Relaxed structures from a DFT study of Al on Si's site next to N on Si's site in Si (Fd-3m)

They can include metastable forms, forms that only their symmetry keeps from distorting, and reference structures, such as a clean host or a free molecule. Many lattices were held, and may come from another functional. Learned potentials proposed many of the starting structures, and made any amorphous part.

A supercell with the defect (1 Al, 1 N and 214 Si atoms), relaxed in r2SCAN:
216
Lattice="16.3327 0 0 0 0 16.3327 0 -16.3327 0" pbc="T T T"
Si 0.679 -15.654 0.679
Si 6.125 -15.655 0.687
Si 11.57 -15.654 0.679
Si 3.399 -12.933 0.683
Si 8.847 -12.93 0.681
Si 14.293 -12.931 0.679
Si 0.68 -10.204 0.685
Si 6.124 -10.208 0.68
Si 11.569 -10.208 0.681
Si 3.399 -7.484 0.676
Si 8.847 -7.485 0.68
Si 14.294 -7.486 0.687
Si 0.681 -4.762 0.679
Si 6.123 -4.761 0.676
Si 11.572 -4.76 0.683
Si 3.4 -2.042 0.679
Si 8.843 -2.042 0.684
Si 14.293 -2.041 0.679
Si 4.759 -14.294 2.048
Si 10.207 -14.292 2.041
Si 15.653 -14.294 2.043
Si 7.485 -11.569 2.042
Si 12.932 -11.567 2.041
Si 4.761 -8.848 2.039
Si 10.209 -8.845 2.042
Si 2.041 -6.123 2.041
Si 7.488 -6.122 2.039
Si 12.935 -6.119 2.048
Si 4.762 -3.401 2.041
Si 15.654 -3.4 2.042
Si 2.04 -0.681 2.042
Si 12.933 -0.681 2.043
Si 2.038 -11.585 2.057
Si 15.656 -8.831 2.057
Si 10.225 -3.398 2.057
Si 7.471 -0.684 2.056
Si 3.393 -15.659 3.416
Si 8.84 -15.655 3.402
Si 14.288 -15.649 3.403
Si 0.679 -12.964 3.437
Si 6.122 -12.932 3.405
Si 11.567 -12.929 3.402
Si 3.399 -10.212 3.405
Si 8.847 -10.208 3.404
Si 14.294 -10.202 3.402
Si 0.682 -7.458 3.431
Si 6.127 -7.488 3.4
Si 11.571 -7.483 3.405
Si 3.408 -4.769 3.397
Si 8.851 -4.761 3.405
Si 14.298 -4.754 3.416
Si 0.681 -2.042 3.407
Si 6.097 -2.043 3.43
Si 11.603 -2.041 3.436
Si 2.033 -14.35 4.824
Si 7.479 -14.294 4.769
Si 12.927 -14.288 4.763
Si 4.756 -11.578 4.771
Si 10.207 -11.568 4.766
Si 15.652 -11.564 4.759
Si 2.04 -8.847 4.765
Si 7.488 -8.848 4.766
Si 12.935 -8.839 4.769
Si 4.767 -6.128 4.76
Si 10.218 -6.117 4.771
Si 15.655 -6.08 4.808
Si 2.05 -3.41 4.755
Si 7.487 -3.401 4.765
Si 12.99 -3.394 4.825
Si 4.721 -0.682 4.807
Si 10.203 -0.681 4.758
Si 15.65 -0.678 4.763
Si 6.111 -15.659 6.135
Si 11.556 -15.654 6.11
Si 3.391 -12.946 6.136
Si 8.844 -12.932 6.129
Si 14.293 -12.918 6.111
Si 0.68 -10.21 6.127
Si 6.122 -10.212 6.128
Si 11.572 -10.206 6.129
Si 3.408 -7.492 6.119
Si 8.851 -7.484 6.128
Si 14.298 -7.473 6.135
Si 6.13 -4.769 6.119
Si 11.584 -4.753 6.136
Si 8.848 -2.042 6.127
Si 0.648 -15.736 6.216
Si 0.708 -4.706 6.182
Si 3.346 -2.068 6.182
Si 14.374 -2.01 6.215
Si 4.703 -14.35 7.495
Si 10.211 -14.292 7.486
Si 15.627 -14.282 7.478
Si 2.034 -11.576 7.493
Si 7.47 -11.585 7.49
Si 12.932 -11.572 7.486
Si 4.762 -8.847 7.487
Si 10.225 -8.83 7.489
Si 15.654 -8.846 7.488
Si 2.05 -6.133 7.477
Si 7.486 -6.123 7.487
Si 12.99 -6.064 7.493
Si 4.773 -3.41 7.478
Si 10.215 -3.395 7.493
Si 7.485 -0.682 7.487
Si 12.921 -0.655 7.476
Si 15.885 -3.223 7.666
Si 1.863 -0.912 7.664
Si 8.848 -15.654 8.848
Si 14.338 -15.701 8.813
Si 6.09 -12.964 8.849
Si 0.677 -12.946 8.85
Si 3.4 -10.21 8.847
Si 8.843 -10.204 8.847
Si 14.293 -10.21 8.848
Si 0.68 -7.482 8.847
Si 6.097 -7.458 8.845
Si 11.602 -7.452 8.848
Si 8.848 -4.761 8.847
Si 3.345 -4.706 8.82
N 0.768 -2.13 8.76
Si 6.121 -2.042 8.847
Si 11.584 -2.039 8.849
Si 3.312 -15.735 8.88
Si 11.589 -12.951 8.852
Si 14.373 -4.674 8.878
Si 1.862 -3.223 9.975
Al 15.878 -0.905 9.982
Si 2.049 -14.282 10.233
Si 7.484 -14.294 10.206
Si 12.971 -14.332 10.192
Si 4.768 -11.563 10.208
Si 10.214 -11.574 10.203
Si 15.653 -11.575 10.207
Si 2.039 -8.846 10.206
Si 7.47 -8.831 10.204
Si 12.933 -8.845 10.207
Si 4.72 -6.08 10.205
Si 10.203 -6.129 10.207
Si 15.649 -6.124 10.211
Si 7.485 -3.4 10.206
Si 12.921 -3.41 10.232
Si 4.764 -0.678 10.211
Si 10.215 -0.681 10.206
Si 0.714 -15.7 11.523
Si 0.65 -4.674 11.487
Si 14.338 -2.074 11.522
Si 3.312 -2.01 11.486
Si 11.586 -15.658 11.563
Si 6.124 -15.649 11.572
Si 3.417 -12.918 11.567
Si 8.848 -12.931 11.567
Si 14.297 -12.949 11.563
Si 0.679 -10.21 11.567
Si 6.125 -10.202 11.566
Si 11.57 -10.21 11.567
Si 3.392 -7.473 11.562
Si 8.84 -7.486 11.566
Si 14.287 -7.486 11.572
Si 6.111 -4.754 11.562
Si 11.556 -4.778 11.567
Si 8.849 -2.041 11.567
Si 4.765 -14.288 12.933
Si 10.215 -14.297 12.923
Si 15.668 -14.332 12.889
Si 2.041 -11.571 12.928
Si 7.486 -11.567 12.928
Si 12.937 -11.576 12.923
Si 4.758 -8.839 12.925
Si 10.206 -8.847 12.928
Si 15.653 -8.845 12.927
Si 2.034 -6.064 12.87
Si 7.479 -6.118 12.925
Si 12.927 -6.125 12.933
Si 4.703 -3.394 12.87
Si 10.211 -3.401 12.928
Si 15.628 -3.41 12.939
Si 2.051 -0.655 12.939
Si 7.484 -0.681 12.927
Si 12.972 -0.695 12.888
Si 3.417 -15.654 14.304
Si 8.848 -15.654 14.29
Si 14.297 -15.658 14.274
Si 0.675 -12.951 14.271
Si 6.126 -12.929 14.293
Si 11.57 -12.932 14.29
Si 3.398 -10.206 14.288
Si 8.847 -10.208 14.291
Si 14.293 -10.21 14.29
Si 0.679 -7.452 14.258
Si 6.122 -7.483 14.289
Si 11.567 -7.487 14.293
Si 3.391 -4.753 14.276
Si 8.844 -4.76 14.288
Si 14.293 -4.778 14.304
Si 0.678 -2.039 14.276
Si 6.091 -2.041 14.257
Si 11.59 -2.036 14.27
Si 2.041 -14.292 15.649
Si 12.937 -14.297 15.645
Si 15.657 -11.575 15.646
Si 2.038 -8.83 15.635
Si 4.756 -6.117 15.642
Si 2.034 -3.395 15.645
Si 7.47 -3.398 15.635
Si 12.932 -3.401 15.649
Si 10.214 -0.684 15.646
Si 15.654 -0.681 15.645
Si 7.487 -14.292 15.654
Si 4.761 -11.568 15.652
Si 10.209 -11.569 15.651
Si 7.485 -8.845 15.651
Si 12.932 -8.847 15.654
Si 10.207 -6.121 15.653
Si 15.653 -6.129 15.657
Si 4.769 -0.681 15.657

A supercell with the defect (1 N and 215 Si atoms, charge -1), relaxed in r2SCAN:
216
Lattice="16.3327 0 0 0 0 16.3327 0 -16.3327 0" pbc="T T T"
Si 0.674 -15.652 0.681
Si 6.094 -15.66 0.666
Si 11.558 -15.646 0.701
Si 3.392 -12.944 0.672
Si 8.84 -12.931 0.687
Si 14.286 -12.918 0.701
Si 0.678 -10.214 0.675
Si 6.122 -10.21 0.679
Si 11.571 -10.201 0.687
Si 3.403 -7.493 0.668
Si 8.849 -7.483 0.678
Si 14.298 -7.455 0.665
Si 0.679 -4.758 0.674
Si 6.132 -4.763 0.668
Si 11.582 -4.752 0.671
Si 3.397 -2.04 0.675
Si 8.853 -2.037 0.675
Si 14.291 -2.036 0.681
Si 4.751 -14.298 2.045
Si 2.031 -11.584 2.041
Si 7.482 -11.569 2.045
Si 15.648 -8.855 2.031
Si 4.762 -8.849 2.039
Si 10.209 -8.843 2.044
Si 2.042 -6.132 2.026
Si 7.489 -6.123 2.039
Si 12.937 -6.112 2.043
Si 4.772 -3.402 2.027
Si 10.222 -3.392 2.041
Si 15.653 -3.398 2.042
Si 2.038 -0.681 2.042
Si 7.493 -0.677 2.035
Si 10.202 -14.287 2.064
Si 15.649 -14.293 2.05
Si 12.927 -11.562 2.064
Si 12.933 -0.677 2.05
Si 3.396 -15.66 3.414
Si 8.861 -15.66 3.433
Si 14.299 -15.661 3.423
Si 0.679 -12.945 3.421
Si 6.124 -12.939 3.403
Si 11.577 -12.937 3.43
Si 3.403 -10.223 3.395
Si 8.849 -10.21 3.405
Si 14.297 -10.222 3.432
Si 0.684 -7.504 3.385
Si 6.127 -7.489 3.4
Si 11.577 -7.485 3.402
Si 3.41 -4.771 3.384
Si 8.859 -4.763 3.395
Si 14.298 -4.759 3.412
Si 0.681 -2.043 3.41
Si 6.139 -2.044 3.388
Si 11.583 -2.041 3.421
Si 15.666 -6.142 4.744
Si 2.056 -3.417 4.749
Si 4.777 -0.694 4.75
Si 2.029 -14.312 4.79
Si 7.483 -14.298 4.776
Si 12.944 -14.304 4.798
Si 4.763 -11.579 4.765
Si 10.209 -11.57 4.774
Si 15.649 -11.612 4.81
Si 2.042 -8.862 4.754
Si 7.488 -8.849 4.766
Si 12.936 -8.843 4.775
Si 4.768 -6.128 4.76
Si 10.217 -6.124 4.764
Si 7.5 -3.402 4.755
Si 12.951 -3.391 4.788
Si 10.253 -0.677 4.811
Si 15.659 -0.688 4.791
Si 6.114 -15.66 6.131
Si 3.398 -12.938 6.129
Si 8.856 -12.944 6.136
Si 0.679 -10.214 6.13
Si 6.132 -10.223 6.125
Si 11.582 -10.217 6.135
Si 3.411 -7.507 6.116
Si 8.86 -7.493 6.125
Si 14.298 -7.476 6.129
Si 0.696 -4.79 6.099
Si 6.144 -4.771 6.118
Si 11.576 -4.761 6.128
Si 3.423 -2.058 6.105
Si 8.853 -2.04 6.13
Si 0.695 -15.689 6.173
Si 11.652 -15.672 6.213
Si 14.309 -13.01 6.212
Si 14.327 -2.06 6.172
Si 4.737 -14.312 7.499
Si 10.227 -14.3 7.502
Si 2.038 -11.575 7.489
Si 7.486 -11.584 7.496
Si 12.938 -11.586 7.502
Si 4.774 -8.863 7.485
Si 10.222 -8.847 7.495
Si 15.653 -8.845 7.489
Si 2.058 -6.14 7.47
Si 7.501 -6.133 7.486
Si 12.95 -6.1 7.496
Si 4.778 -3.417 7.472
Si 10.216 -3.399 7.489
Si 15.743 -3.408 7.482
Si 2.039 -0.773 7.489
Si 7.485 -0.681 7.49
Si 15.659 -14.413 7.624
Si 13.059 -0.689 7.627
Si 3.354 -15.689 8.833
Si 6.106 -12.945 8.848
Si 3.398 -10.214 8.848
Si 8.852 -10.214 8.85
Si 0.682 -7.479 8.845
Si 6.143 -7.504 8.844
Si 11.583 -7.468 8.847
Si 3.428 -4.79 8.831
Si 8.853 -4.758 8.848
Si 14.326 -4.719 8.829
Si 6.118 -2.043 8.846
Si 8.847 -15.652 8.853
Si 0.675 -12.936 8.852
Si 11.575 -12.937 8.866
Si 14.291 -10.208 8.853
Si 0.647 -2.026 8.88
Si 11.576 -2.035 8.852
Si 14.415 -15.774 9.207
Si 2.046 -3.408 10.117
Si 1.903 -14.413 10.201
Si 7.477 -14.293 10.211
Si 4.717 -11.612 10.211
Si 10.209 -11.569 10.217
Si 15.641 -11.574 10.219
Si 7.496 -8.855 10.212
Si 2.038 -8.845 10.207
Si 12.933 -8.837 10.21
Si 4.783 -6.142 10.194
Si 10.254 -6.075 10.21
Si 15.66 -6.097 10.2
Si 7.485 -3.398 10.207
Si 13.06 -3.26 10.195
Si 4.737 -0.688 10.202
Si 10.214 -0.669 10.218
Si 12.924 -14.285 10.251
N 15.216 -0.234 10.645
Si 0.321 -15.773 11.445
Si 14.423 -1.685 11.437
Si 0.699 -4.719 11.534
Si 11.653 -4.673 11.548
Si 3.356 -2.06 11.533
Si 6.105 -15.661 11.561
Si 11.54 -15.622 11.6
Si 3.315 -13.01 11.551
Si 8.826 -12.918 11.574
Si 14.259 -12.901 11.601
Si 0.674 -10.208 11.569
Si 6.095 -10.222 11.563
Si 11.557 -10.187 11.574
Si 3.399 -7.477 11.563
Si 8.862 -7.455 11.562
Si 14.3 -7.466 11.56
Si 6.116 -4.759 11.563
Si 8.847 -2.036 11.569
Si 15.666 -3.26 12.8
Si 1.9 -0.689 12.801
Si 4.73 -14.304 12.916
Si 10.177 -14.27 12.949
Si 15.609 -14.285 12.936
Si 2.025 -11.586 12.922
Si 7.463 -11.562 12.933
Si 12.91 -11.535 12.95
Si 4.753 -8.844 12.924
Si 10.203 -8.821 12.933
Si 15.65 -8.837 12.927
Si 2.031 -6.1 12.91
Si 7.484 -6.112 12.923
Si 12.945 -6.088 12.915
Si 4.739 -3.391 12.91
Si 10.228 -3.385 12.921
Si 7.477 -0.677 12.927
Si 12.928 -0.64 12.932
Si 3.314 -15.672 14.209
Si 14.313 -4.673 14.208
Si 8.826 -15.646 14.302
Si 14.26 -15.622 14.32
Si 0.661 -12.937 14.286
Si 6.097 -12.937 14.283
Si 11.556 -12.917 14.304
Si 3.392 -10.217 14.278
Si 8.841 -10.201 14.289
Si 14.285 -10.186 14.303
Si 0.681 -7.468 14.277
Si 6.125 -7.485 14.283
Si 11.577 -7.456 14.283
Si 3.4 -4.761 14.284
Si 8.856 -4.752 14.278
Si 0.676 -2.035 14.285
Si 6.107 -2.041 14.277
Si 11.577 -2.02 14.283
Si 2.025 -14.3 15.633
Si 2.032 -8.847 15.638
Si 4.764 -6.124 15.643
Si 15.651 -6.075 15.606
Si 2.038 -3.399 15.645
Si 7.486 -3.392 15.638
Si 12.939 -3.385 15.632
Si 4.716 -0.677 15.607
Si 10.21 -0.668 15.65
Si 15.642 -0.669 15.646
Si 7.463 -14.287 15.658
Si 12.911 -14.27 15.683
Si 4.753 -11.57 15.651
Si 10.199 -11.558 15.661
Si 15.643 -11.569 15.651
Si 7.483 -8.843 15.652
Si 12.927 -8.821 15.657
Si 10.21 -6.111 15.651
